Relaxed structures from a DFT study of Fe on Si's site in Si (Fd-3m)

They can include metastable forms and reference structures, such as a clean host or a free molecule. Learned potentials proposed many of the starting structures, and made any amorphous part.

A periodic cell (FeSi255, charge -1, net moment 5 μB), relaxed in HSE06:
256
Lattice="-10.8781 10.8781 10.8781 10.8781 -10.8781 10.8781 10.8781 10.8781 -10.8781" pbc="T T T"
Si 9.518 9.519 -9.519
Si 10.882 8.163 -8.158
Si 8.158 10.878 -8.158
Si 9.524 6.805 -6.799
Si 6.798 9.518 -6.799
Si 5.44 5.437 -5.438
Si 10.879 5.441 -5.438
Si 8.16 8.16 -5.438
Si 4.074 4.089 -4.069
Si 9.518 4.079 -4.079
Si 6.798 6.799 -4.079
Si 12.237 6.799 -4.077
Si 4.078 9.518 -4.079
Si 9.518 9.518 -4.077
Si 6.792 12.238 -4.085
Si 4.079 14.959 -4.079
Si 5.44 2.721 -2.721
Si 10.879 2.721 -2.718
Si 16.318 2.719 -2.721
Si 2.721 5.448 -2.71
Si 8.16 5.441 -2.718
Si 13.599 5.43 -2.728
Si 5.44 8.16 -2.718
Si 10.882 8.163 -2.714
Si 2.719 10.878 -2.719
Si 8.149 10.88 -2.728
Si 5.438 13.599 -2.721
Si 2.717 16.309 -2.711
Si 9.524 1.359 -1.353
Si 14.956 1.361 -1.359
Si 6.798 4.079 -1.36
Si 12.237 4.081 -1.359
Si 4.078 6.805 -1.353
Si 9.52 6.801 -1.357
Si 14.952 6.789 -1.369
Si 1.358 9.519 -1.359
Si 6.8 9.518 -1.359
Si 4.08 12.237 -1.359
Si 9.508 12.233 -1.37
Si 1.36 14.951 -1.353
Si 5.438 0.001 -0.002
Si 10.882 0 0.005
Si 16.313 0 0.004
Si 2.72 2.719 -0.002
Si 8.16 2.72 0.001
Si 13.598 2.722 0.001
Si 0 5.438 -0.001
Si 5.44 5.44 0.001
Si 10.882 5.444 0.005
Si 2.719 8.163 0.005
Si 8.163 8.163 0.005
Si -0.003 10.877 0.001
Si 5.441 10.879 0.001
Si 2.719 13.594 0.004
Si -0.002 16.316 0.001
Si 4.077 -1.358 1.359
Si 9.518 -1.361 1.361
Si 14.955 -1.361 1.362
Si 1.361 1.358 1.359
Si 6.798 1.359 1.359
Si 12.239 1.361 1.362
Si 17.676 1.361 1.361
Si -1.354 4.073 1.36
Si 4.078 4.079 1.359
Si 9.518 4.081 1.36
Si 14.957 4.083 1.36
Si 1.358 6.799 1.361
Si 6.8 6.799 1.36
Si 12.239 6.809 1.362
Si 4.08 9.52 1.362
Si 9.528 9.52 1.362
Si 1.358 12.236 1.362
Si 6.802 12.238 1.361
Si 4.08 14.957 1.361
Si 1.36 17.677 1.359
Si 5.434 -2.715 2.72
Si 16.316 -2.722 2.721
Si 2.719 0 2.72
Si 8.158 0 2.72
Si 13.597 0 2.72
Si 0.004 2.715 2.72
Si 5.434 2.715 2.72
Si 10.878 2.722 2.721
Si 16.316 2.722 2.719
Si -2.711 5.43 2.718
Si 2.719 5.439 2.72
Si 8.149 5.43 2.722
Si 13.597 5.445 2.72
Si -0.003 8.159 2.719
Si 5.441 8.159 2.721
Si 10.872 8.153 2.735
Si 2.719 10.878 2.72
Si 8.164 10.878 2.72
Si -0.003 13.597 2.721
Si 5.441 13.597 2.719
Si -2.711 16.326 2.722
Si 2.719 16.317 2.72
Si 4.078 -4.079 4.081
Si 9.518 -4.081 4.08
Si 1.361 -1.358 4.081
Si 6.798 -1.359 4.08
Si 12.239 -1.361 4.078
Si -1.36 1.359 4.081
Si 4.077 1.358 4.081
Si 9.518 1.361 4.079
Si 14.955 1.361 4.078
Si -4.08 4.081 4.08
Si 1.36 4.079 4.08
Si 6.792 4.073 4.079
Si 12.238 4.083 4.079
Si -1.362 6.799 4.08
Si 4.08 6.799 4.079
Si 9.508 6.789 4.075
Si 1.358 9.52 4.078
Si 6.802 9.519 4.079
Si 12.218 9.499 4.099
Si -1.364 12.238 4.079
Si 4.08 12.236 4.078
Si -4.07 14.968 4.075
Si 1.358 14.957 4.079
Si 5.44 -5.441 5.438
Si 2.72 -2.719 5.442
Si 8.16 -2.721 5.438
Si 13.598 -2.722 5.439
Si 0 0.001 5.442
Si 5.438 -0.001 5.442
Si 10.882 0 5.435
Si 16.312 0 5.435
Si -2.721 2.72 5.438
Si 2.718 2.719 5.442
Si 8.157 2.719 5.44
Si 13.596 2.722 5.439
Si -0.002 5.441 5.438
Si 5.438 5.438 5.44
Si 10.876 5.441 5.441
Si -2.725 8.163 5.435
Si 2.719 8.163 5.435
Si 8.16 8.157 5.441
Si 13.582 8.153 5.445
Si -5.434 10.893 5.445
Si -0.003 10.879 5.439
Si 5.441 10.877 5.439
Si 10.872 10.863 5.445
Si -2.722 13.599 5.441
Si 2.719 13.593 5.435
Si 6.798 -4.079 6.799
Si 12.237 -4.081 6.799
Si 4.078 -1.359 6.803
Si 9.524 -1.359 6.793
Si 1.36 1.359 6.803
Si 6.798 1.36 6.801
Si 12.238 1.361 6.799
Si -1.36 4.079 6.799
Si 4.079 4.079 6.801
Si 9.518 4.08 6.799
Si -4.082 6.801 6.797
Si 1.36 6.805 6.793
Si 6.799 6.799 6.799
Si 12.242 6.789 6.809
Si -1.362 9.518 6.799
Si 4.08 9.519 6.799
Si 9.508 9.523 6.809
Si -4.07 12.233 6.809
Si 1.358 12.237 6.799
Si 6.8 12.238 6.799
Si 4.078 14.951 6.793
Si 8.16 -5.441 8.157
Si 5.44 -2.721 8.161
Si 10.879 -2.721 8.157
Si 2.719 0 8.165
Si 8.167 -0.002 8.15
Si -0.002 2.721 8.161
Si 5.434 2.715 8.164
Si 10.877 2.719 8.16
Si -2.722 5.441 8.157
Si 2.717 5.448 8.15
Si 8.156 5.437 8.161
Si -5.444 8.163 8.154
Si -0.002 8.16 8.157
Si 5.438 8.158 8.16
Si 10.876 8.157 8.157
Si -2.711 10.88 8.168
Si 2.719 10.878 8.159
Si 8.149 10.876 8.168
Si 9.518 -9.518 9.517
Si 6.798 -6.799 9.519
Si 12.237 -6.799 9.517
Si 9.518 -4.079 9.519
Si 1.361 -1.358 9.529
Si 6.808 -1.355 9.509
Si 4.077 1.358 9.53
Si 9.516 1.36 9.519
Si -4.08 4.079 9.519
Si 1.364 4.089 9.509
Si 6.796 4.077 9.521
Si -6.799 6.799 9.517
Si -1.36 6.799 9.519
Si 4.079 6.797 9.519
Si 9.518 6.799 9.519
Si -4.08 9.518 9.517
Si 1.36 9.517 9.519
Si 6.792 9.519 9.525
Si -6.8 12.238 9.515
Si 8.159 -8.16 10.878
Si 5.44 -5.437 10.877
Si 2.734 -2.725 10.873
Si 8.156 -2.721 10.877
Si -0.006 0.015 10.873
Si 5.444 -0.015 10.873
Si -2.718 2.721 10.877
Si 2.703 2.725 10.873
Si 8.153 2.715 10.883
Si -5.441 5.44 10.878
Si -0.002 5.437 10.877
Si 5.434 5.434 10.883
Si -8.16 8.159 10.876
Si -2.722 8.16 10.877
Si 2.718 8.156 10.879
Si 8.157 8.158 10.879
Si -10.878 10.877 10.876
Si 6.808 -4.089 12.243
Si 4.098 -1.38 12.218
Si 9.514 -1.359 12.239
Si 1.339 1.379 12.218
Si 6.787 1.358 12.24
Si -1.37 4.089 12.243
Si 4.077 4.068 12.24
Si 9.516 4.079 12.238
Si -4.086 6.805 12.239
Si 1.36 6.795 12.239
Si 6.798 6.797 12.238
Si 5.444 -2.725 13.583
Fe 2.719 0.001 13.598
Si 8.152 0 13.598
Si -0.006 2.725 13.583
Si 5.444 2.725 13.614
Si -2.729 5.448 13.596
Si 2.719 5.433 13.598
Si 0 8.156 13.597
Si 4.077 -4.069 14.956
Si 6.788 -1.358 14.956
Si -1.35 1.358 14.956
Si 4.099 1.38 14.978
Si -4.078 4.079 14.958
Si 1.361 4.068 14.956
Si 4.078 6.795 14.957
Si 5.434 -5.434 16.313
Si -2.715 2.715 16.313
Si 2.734 2.725 16.323
Si 0.004 5.434 16.313
Si 4.077 -1.358 17.667
Si 1.361 1.358 17.667
Si -1.358 4.077 17.675
Si 2.719 0 19.031
Si 0.004 2.715 19.032
Si 1.36 -1.359 20.393

A periodic cell (FeSi255, net moment 4 μB), relaxed in DD-r2SCAN (8.5% exact exchange):
256
Lattice="-10.8755 10.8755 10.8755 10.8755 -10.8755 10.8755 10.8755 10.8755 -10.8755" pbc="T T T"
Si 10.87 10.875 -10.871
Si 10.872 8.155 -8.157
Si 12.232 9.516 -6.798
Si 9.51 12.237 -6.799
Si 8.151 8.152 -5.442
Si 10.87 10.876 -5.441
Si 9.519 4.079 -4.076
Si 14.952 4.083 -4.075
Si 6.794 6.791 -4.081
Si 12.234 6.798 -4.082
Si 9.509 9.515 -4.085
Si 6.783 12.238 -4.092
Si 5.441 2.716 -2.713
Si 10.879 2.724 -2.713
Si 16.309 2.723 -2.714
Si 8.156 5.437 -2.718
Si 13.593 5.446 -2.717
Si 5.433 8.152 -2.723
Si 10.871 8.155 -2.727
Si 8.135 10.873 -2.739
Si 5.433 13.599 -2.724
Si 2.719 16.321 -2.72
Si 4.08 1.358 -1.354
Si 14.951 1.362 -1.355
Si 20.385 1.361 -1.352
Si 1.358 4.078 -1.355
Si 6.799 4.079 -1.356
Si 12.236 4.089 -1.354
Si 4.077 6.793 -1.362
Si 9.515 6.801 -1.36
Si 6.79 9.514 -1.365
Si 12.229 9.518 -1.372
Si 4.076 12.237 -1.364
Si 9.486 12.235 -1.389
Si 1.36 14.958 -1.362
Si 6.794 14.955 -1.361
Si 9.529 1.362 -1.346
Si 5.442 0 0.004
Si 10.883 -0.001 0.009
Si 16.304 0.001 0.009
Si 2.718 2.718 0.003
Si 8.162 2.724 0.004
Si 13.594 2.726 0.003
Si 0 5.439 0.002
Si 5.436 5.437 0.001
Si 10.881 5.455 0.006
Si 2.718 8.155 -0.003
Si 8.148 8.156 -0.003
Si 0.003 10.875 -0.004
Si 5.433 10.876 -0.004
Si 10.832 10.866 -0.043
Si 2.719 13.596 -0.002
Si 8.151 13.591 -0.004
Si 0.001 16.314 0.001
Si 5.437 16.312 0.002
Si 4.08 -1.36 1.361
Si 9.52 -1.362 1.362
Si 14.949 -1.364 1.364
Si 20.386 -1.362 1.362
Si 1.356 1.36 1.361
Si 6.802 1.362 1.362
Si 12.238 1.364 1.364
Si 17.667 1.362 1.362
Si 4.077 4.078 1.361
Si 9.521 4.089 1.361
Si 14.952 4.089 1.361
Si 1.36 6.798 1.36
Si 6.793 6.798 1.359
Si 12.24 6.824 1.366
Si -1.355 9.517 1.358
Si 4.076 9.516 1.357
Si 9.503 9.517 1.354
Si 1.36 12.235 1.357
Si 6.791 12.234 1.358
Si -1.356 14.953 1.359
Si 4.077 14.953 1.36
Si 1.359 17.673 1.361
Si 5.44 -2.721 2.719
Si 2.718 0 2.719
Si 8.161 0 2.719
Si 13.594 0 2.719
Si 19.027 0 2.719
Si -0.004 2.721 2.719
Si 5.44 2.72 2.719
Si 10.878 2.726 2.719
Si 16.31 2.726 2.719
Si 2.718 5.438 2.719
Si 8.157 5.445 2.719
Si 13.594 5.453 2.719
Si 0.002 8.158 2.72
Si 5.435 8.158 2.719
Si 10.878 8.186 2.724
Si -2.712 10.876 2.719
Si 2.718 10.875 2.719
Si 8.149 10.875 2.719
Si 0.002 13.593 2.719
Si 5.435 13.593 2.72
Si -2.721 16.306 2.719
Si 2.718 16.313 2.719
Si 4.078 -4.078 4.077
Si 6.802 -1.362 4.077
Si 12.238 -1.364 4.075
Si 17.667 -1.362 4.076
Si 4.08 1.359 4.077
Si 9.52 1.362 4.076
Si 14.949 1.364 4.075
Si 1.359 4.078 4.077
Si 6.799 4.082 4.078
Si 12.236 4.089 4.077
Si -1.356 6.798 4.079
Si 4.077 6.798 4.078
Si 9.516 6.81 4.078
Si -4.067 9.518 4.084
Si 1.36 9.516 4.081
Si 6.791 9.517 4.081
Si -1.355 12.234 4.081
Si 4.076 12.235 4.081
Si 9.504 12.233 4.084
Si -4.079 14.941 4.078
Si 1.36 14.953 4.078
Si 6.793 14.953 4.079
Si -1.362 17.669 4.078
Si 5.436 -5.437 5.437
Si 2.718 -2.718 5.435
Si 8.162 -2.724 5.434
Si 13.594 -2.726 5.435
Si 5.442 0 5.434
Si 10.883 0.001 5.43
Si 16.304 -0.001 5.43
Si -2.725 2.724 5.434
Si 2.719 2.718 5.435
Si 8.161 2.723 5.434
Si 13.594 2.726 5.435
Si 0.001 5.437 5.437
Si 5.437 5.439 5.436
Si 10.877 5.45 5.436
Si -2.712 8.156 5.441
Si 2.719 8.155 5.441
Si 8.15 8.16 5.442
Si 0.003 10.876 5.443
Si 5.433 10.875 5.443
Si -2.714 13.591 5.442
Si 2.718 13.596 5.441
Si 8.148 13.595 5.441
Si 0 16.312 5.436
Si -5.396 10.867 5.481
Si 10.832 10.883 5.481
Si 6.799 -4.079 6.794
Si 12.236 -4.089 6.792
Si 4.08 -1.358 6.792
Si 9.529 -1.362 6.784
Si 14.951 -1.362 6.793
Si 1.357 1.358 6.792
Si 6.803 1.361 6.79
Si 12.237 1.362 6.793
Si -1.362 4.079 6.794
Si 4.078 4.078 6.793
Si 9.518 4.085 6.795
Si 14.952 4.089 6.792
Si -4.078 6.801 6.798
Si 1.36 6.793 6.8
Si 6.793 6.796 6.799
Si 12.235 6.811 6.797
Si -6.793 9.518 6.81
Si -1.353 9.515 6.804
Si 4.076 9.514 6.803
Si 9.486 9.515 6.827
Si -4.05 12.236 6.827
Si 1.361 12.237 6.803
Si 6.79 12.236 6.804
Si -6.798 14.94 6.797
Si 2.718 0 8.149
Si 8.177 0.003 8.136
Si 5.441 2.72 8.148
Si 10.872 -8.156 8.165
Si 8.156 -5.437 8.156
Si 13.593 -5.446 8.155
Si 5.441 -2.716 8.151
Si 10.879 -2.724 8.151
Si 13.594 0 8.152
Si -0.004 2.716 8.151
Si 10.879 2.723 8.152
Si -2.72 5.437 8.156
Si 2.719 5.43 8.158
Si 8.156 5.438 8.157
Si -5.435 8.156 8.165
Si 0.003 8.152 8.162
Si 5.433 8.152 8.163
Si 10.871 8.16 8.163
Si -8.157 10.875 8.165
Si -2.699 10.873 8.178
Si 2.718 10.875 8.162
Si 8.135 10.878 8.178
Si 6.794 -6.79 9.519
Si 4.077 -4.064 9.518
Si 9.519 -4.079 9.514
Si 6.826 -1.36 9.487
Si 12.236 -1.362 9.511
Si 4.084 1.358 9.503
Si 9.522 1.361 9.51
Si 1.36 4.064 9.517
Si 6.797 4.075 9.516
Si -6.797 6.798 9.52
Si -1.357 6.79 9.519
Si 4.076 6.787 9.521
Si 9.513 6.796 9.52
Si -9.519 9.517 9.522
Si -4.073 9.514 9.523
Si 1.361 9.513 9.521
Si 6.783 9.513 9.53
Si 5.48 0.01 10.832
Si 8.151 -8.152 10.88
Si 5.435 -5.425 10.878
Si 2.722 -2.688 10.88
Si 8.161 -2.716 10.872
Si 2.715 2.689 10.88
Si 8.164 2.72 10.872
Si 0.002 5.425 10.878
Si 5.431 5.421 10.882
Si 2.718 8.15 10.879
Si -8.157 8.158 10.879
Si -2.715 8.152 10.88
Si 8.15 8.152 10.88
Si 9.512 -6.792 12.236
Si 6.794 -4.063 12.236
Si 4.123 -1.31 12.188
Si 1.314 1.311 12.187
Si 6.809 1.358 12.23
Si -1.358 4.063 12.236
Si 4.072 4.051 12.242
Si -4.076 6.792 12.236
Si 1.36 6.786 12.237
Si 6.792 6.787 12.237
Si 8.154 -5.429 13.595
Si 5.431 -2.687 13.591
Fe 2.718 0 13.597
Si 0.005 2.687 13.591
Si 5.434 2.69 13.599
Si -2.717 5.429 13.595
Si 2.718 5.422 13.595
Si 0.002 8.149 13.595
Si 5.434 8.15 13.595
Si 4.071 -4.051 14.948
Si 1.366 4.051 14.948
Si 6.791 -6.787 14.953
Si 1.312 -1.313 15
Si 4.125 1.313 14.999
Si -1.355 6.787 14.953
Si 4.076 6.786 14.953
Si 5.431 -5.42 16.307
Si 2.713 -2.689 16.31
Si 2.723 2.688 16.309
Si 0.006 5.42 16.307
Si 5.435 5.425 16.311
Si 1.353 1.357 17.685
Si -1.361 4.075 17.674

A periodic cell (FeSi255, charge -1, net moment 5 μB), relaxed in DD-r2SCAN (8.5% exact exchange):
256
Lattice="-10.8755 10.8755 10.8755 10.8755 -10.8755 10.8755 10.8755 10.8755 -10.8755" pbc="T T T"
Si 9.515 9.516 -9.516
Si 10.877 8.16 -8.156
Si 8.155 10.876 -8.156
Si 9.52 6.802 -6.797
Si 6.796 9.516 -6.797
Si 5.438 5.436 -5.436
Si 10.875 5.439 -5.436
Si 8.157 8.158 -5.436
Si 4.072 4.087 -4.07
Si 9.515 4.078 -4.078
Si 6.796 6.797 -4.078
Si 12.233 6.797 -4.076
Si 4.077 9.516 -4.079
Si 9.515 9.516 -4.076
Si 6.79 12.235 -4.083
Si 4.077 14.956 -4.078
Si 5.438 2.72 -2.72
Si 10.875 2.72 -2.717
Si 2.72 5.445 -2.711
Si 8.157 5.44 -2.717
Si 13.595 5.43 -2.726
Si 5.437 8.158 -2.717
Si 10.879 8.161 -2.713
Si 2.718 10.876 -2.719
Si 8.148 10.878 -2.726
Si 5.435 13.596 -2.719
Si 2.716 16.306 -2.711
Si 9.52 1.359 -1.354
Si 14.952 1.36 -1.359
Si 6.796 4.078 -1.359
Si 12.233 4.08 -1.359
Si 4.077 6.802 -1.354
Si 9.517 6.799 -1.357
Si 14.948 6.789 -1.367
Si 1.358 9.517 -1.359
Si 6.798 9.516 -1.359
Si 4.078 12.235 -1.359
Si 9.506 12.23 -1.367
Si 1.358 14.948 -1.354
Si 5.436 0.001 -0.001
Si 10.878 0 0.004
Si 16.308 0 0.004
Si 2.719 2.718 -0.001
Si 8.157 2.72 0.001
Si 13.594 2.721 0.001
Si 0 5.436 -0.001
Si 5.438 5.439 0.001
Si 10.879 5.443 0.005
Si 2.718 8.16 0.004
Si 8.161 8.161 0.005
Si 5.439 10.876 0.001
Si 2.718 13.591 0.004
Si -0.003 16.312 0.001
Si 2.716 19.032 -0.001
Si 4.075 -1.358 1.359
Si 9.515 -1.36 1.36
Si 14.951 -1.361 1.361
Si 1.36 1.358 1.359
Si 6.796 1.359 1.359
Si 12.235 1.361 1.361
Si 17.671 1.36 1.36
Si -1.355 4.073 1.36
Si 4.077 4.078 1.359
Si 9.515 4.08 1.359
Si 14.952 4.082 1.36
Si 1.358 6.797 1.36
Si 6.798 6.797 1.359
Si 12.236 6.808 1.362
Si 4.079 9.517 1.361
Si 9.526 9.518 1.362
Si 1.357 12.233 1.361
Si 6.8 12.234 1.361
Si 4.078 14.953 1.36
Si 1.358 17.673 1.36
Si 5.433 -2.715 2.72
Si 16.311 -2.721 2.72
Si 2.718 0 2.72
Si 8.155 0 2.72
Si 13.593 0 2.719
Si 0.003 2.715 2.72
Si 5.433 2.715 2.72
Si 10.875 2.721 2.72
Si 16.311 2.721 2.719
Si -2.712 5.43 2.718
Si 2.718 5.437 2.719
Si 8.148 5.43 2.721
Si 13.593 5.444 2.719
Si -0.004 8.157 2.719
Si 5.439 8.157 2.72
Si 10.872 8.154 2.735
Si 2.718 10.875 2.719
Si 8.162 10.875 2.719
Si -0.003 13.594 2.72
Si 5.439 13.594 2.719
Si -2.713 16.321 2.721
Si 2.718 16.313 2.719
Si 4.077 -4.078 4.08
Si 9.515 -4.081 4.079
Si 1.36 -1.358 4.081
Si 6.796 -1.359 4.08
Si 12.235 -1.361 4.077
Si -1.36 1.359 4.08
Si 4.075 1.358 4.081
Si 9.515 1.36 4.078
Si 14.951 1.361 4.077
Si -4.08 4.08 4.079
Si 1.359 4.078 4.08
Si 6.791 4.073 4.078
Si 12.234 4.082 4.078
Si -1.362 6.798 4.08
Si 4.078 6.797 4.078
Si 9.507 6.789 4.073
Si 1.357 9.517 4.077
Si 6.8 9.516 4.078
Si 12.221 9.503 4.093
Si -1.365 12.235 4.078
Si 4.079 12.233 4.077
Si -4.071 14.962 4.074
Si 1.357 14.953 4.078
Si 2.718 -2.718 5.441
Si 8.157 -2.72 5.438
Si 13.594 -2.721 5.438
Si -0.001 0.001 5.441
Si 5.436 -0.001 5.441
Si 10.878 0 5.434
Si 16.309 0 5.434
Si -2.722 2.72 5.438
Si 2.716 2.718 5.441
Si 8.154 2.718 5.439
Si 13.592 2.721 5.437
Si -0.002 5.439 5.438
Si 5.436 5.436 5.439
Si 10.873 5.44 5.439
Si -2.725 8.161 5.434
Si 2.718 8.16 5.434
Si 8.158 8.155 5.439
Si 13.578 8.153 5.442
Si -5.436 10.89 5.442
Si -0.004 10.876 5.437
Si 5.439 10.875 5.438
Si 10.871 10.861 5.442
Si -2.722 13.595 5.439
Si 2.718 13.59 5.434
Si 6.796 -4.079 6.798
Si 12.234 -4.08 6.797
Si 4.077 -1.359 6.802
Si 9.52 -1.36 6.793
Si 1.358 1.359 6.803
Si 6.796 1.36 6.8
Si 12.234 1.36 6.797
Si -1.361 4.078 6.798
Si 4.077 4.078 6.799
Si 9.515 4.079 6.797
Si -4.082 6.799 6.796
Si 1.359 6.802 6.792
Si 6.796 6.797 6.798
Si 12.238 6.789 6.806
Si -1.363 9.516 6.797
Si 4.078 9.516 6.797
Si 9.506 9.521 6.806
Si -4.071 12.23 6.806
Si 1.357 12.234 6.797
Si 6.798 12.235 6.797
Si 4.077 14.948 6.792
Si 8.163 -0.002 8.15
Si 2.716 5.445 8.15
Si 8.158 -5.44 8.155
Si 5.438 -2.72 8.16
Si 10.876 -2.72 8.156
Si 2.718 0 8.164
Si -0.003 2.72 8.16
Si 5.432 2.714 8.162
Si 10.873 2.718 8.159
Si -2.722 5.439 8.156
Si 8.154 5.436 8.159
Si -5.444 8.161 8.152
Si -0.002 8.157 8.156
Si 5.435 8.155 8.159
Si 10.873 8.156 8.155
Si -2.713 10.877 8.165
Si 2.718 10.875 8.157
Si 8.148 10.873 8.165
Si 5.438 13.593 8.155
Si 9.515 -9.516 9.514
Si 6.796 -6.797 9.517
Si 12.234 -6.798 9.515
Si 9.515 -4.078 9.517
Si 1.36 -1.358 9.528
Si 6.805 -1.355 9.509
Si 4.075 1.358 9.528
Si 9.513 1.359 9.517
Si -4.08 4.078 9.517
Si 1.363 4.087 9.509
Si 6.794 4.076 9.518
Si -6.798 6.798 9.515
Si -1.361 6.797 9.517
Si 4.077 6.795 9.517
Si 9.515 6.797 9.516
Si -4.08 9.516 9.515
Si 1.359 9.515 9.516
Si 6.79 9.516 9.522
Si -6.799 12.235 9.513
Si 10.875 -10.876 10.874
Si 8.157 -8.158 10.875
Si 5.438 -5.436 10.875
Si 2.733 -2.722 10.873
Si 8.154 -2.72 10.875
Si -0.004 0.015 10.873
Si 5.44 -0.015 10.873
Si 10.872 -0.001 10.876
Si -2.718 2.72 10.875
Si 2.703 2.722 10.873
Si 8.15 2.714 10.881
Si -5.44 5.439 10.875
Si -0.003 5.436 10.875
Si 5.432 5.432 10.88
Si -2.722 8.158 10.875
Si 2.717 8.154 10.876
Si 8.154 8.155 10.877
Si 6.805 -4.087 12.241
Si 4.09 -1.373 12.223
Si 9.511 -1.359 12.236
Si 1.346 1.372 12.223
Si 6.785 1.357 12.237
Si -1.369 4.086 12.241
Si 4.075 4.068 12.237
Si 9.513 4.078 12.235
Si -4.085 6.803 12.236
Si 1.359 6.793 12.236
Si 6.795 6.795 12.235
Si 5.44 -2.722 13.58
Fe 2.718 -0.001 13.595
Si 8.149 0 13.595
Si -0.004 2.722 13.58
Si 5.439 2.722 13.61
Si -2.728 5.445 13.593
Si 2.718 5.432 13.595
Si -0.001 8.154 13.594
Si 4.075 -4.068 14.953
Si 6.785 -1.358 14.953
Si -1.35 1.357 14.953
Si 4.09 1.372 14.968
Si -4.077 4.078 14.955
Si 1.36 4.068 14.953
Si 4.077 6.794 14.954
Si 5.432 -5.433 16.31
Si -2.715 2.714 16.309
Si 2.733 2.722 16.317
Si -5.438 5.436 16.313
Si 0.003 5.432 16.31
Si 4.075 -1.358 17.663
Si 1.36 1.358 17.663
Si -1.358 4.076 17.671
Si 2.718 0 19.027
Si 0.003 2.714 19.028
Si 1.359 -1.359 20.389
